Computed properties of Fr2KScBr2Cl4 (I4/mmm)

This crystal was modelled from Fr2AgBiCl6 (Fm-3m; itself a constructed crystal) by replacing 33.3% of the Cl by Br in an ordered pattern, then replacing Bi by Sc, then replacing Ag by K.

Method
We optimised the atoms and lattice with plane-wave r2SCAN in our DFT code, keeping the symmetry. We then ran the hybrid HSE06 (our DFT code) on the result. For comparison we relaxed it with PBEsol (our DFT code).

Computing times, on virtual CPUs of a shared AMD EPYC server
Method | k-points | One run
r2SCAN (our DFT code) | 4×4×4 | 52 s on 1 CPU
PBEsol (our DFT code) | 4×4×4 | 40 s on 1 CPU
r2SCAN+SOC (our DFT code) | 4×4×4 | 39 s on 2 CPUs
TASK (VASP) | 4×4×4 | not given
PBE0 (VASP) | 2×2×2 | not given
HSE06 (our DFT code) | 2×2×2 | 51 s on 1 CPU
One run is the wall time to compute the 10-atom cell from scratch, at fixed geometry with those k-points, plus any analysis of its bands, orbitals and charges, which differs between methods.

The formation energy's elemental references include the Br2 molecule.

Structure
The crystal is tetragonal (I4/mmm). Its primitive cell in POSCAR format:
Fr2KScBr2Cl4
1.0
0 5.4958 5.4958
5.7822 0 5.4958
5.7822 5.4958 0
Br Cl K Sc Fr
2 4 1 1 2
Direct
0.7309 0.2691 0.2691
0.2691 0.7309 0.7309
0.2741 0.7259 0.2741
0.7259 0.2741 0.7259
0.2741 0.2741 0.7259
0.7259 0.7259 0.2741
0 0 0
0.5 0.5 0.5
0.25 0.25 0.25
0.75 0.75 0.75

K has 2 Br at 3.11 and 4 Cl at 3.01 Å; Sc has 2 Br at 2.67 and 4 Cl at 2.48 Å.

Properties
Property | r2SCAN | HSE06 | PBEsol
Band gap (eV) | 4.12 | 5.18 | 3.70
Formation energy (eV/atom) | −2.318 | n/a | −2.062
Volume per atom (Å³) | 34.93 | n/a | 33.78
Mean electronic permittivity | 2.78 | n/a | 3.02
Highest TO phonon at Γ (cm⁻¹) | 300 | n/a | 303

In r2SCAN the gap is nearly direct; the valence edge is mainly Br p and Cl p; the conduction edge is mainly Sc d.

Stability
At 0 K, r2SCAN finds a vibration that is very soft or unstable.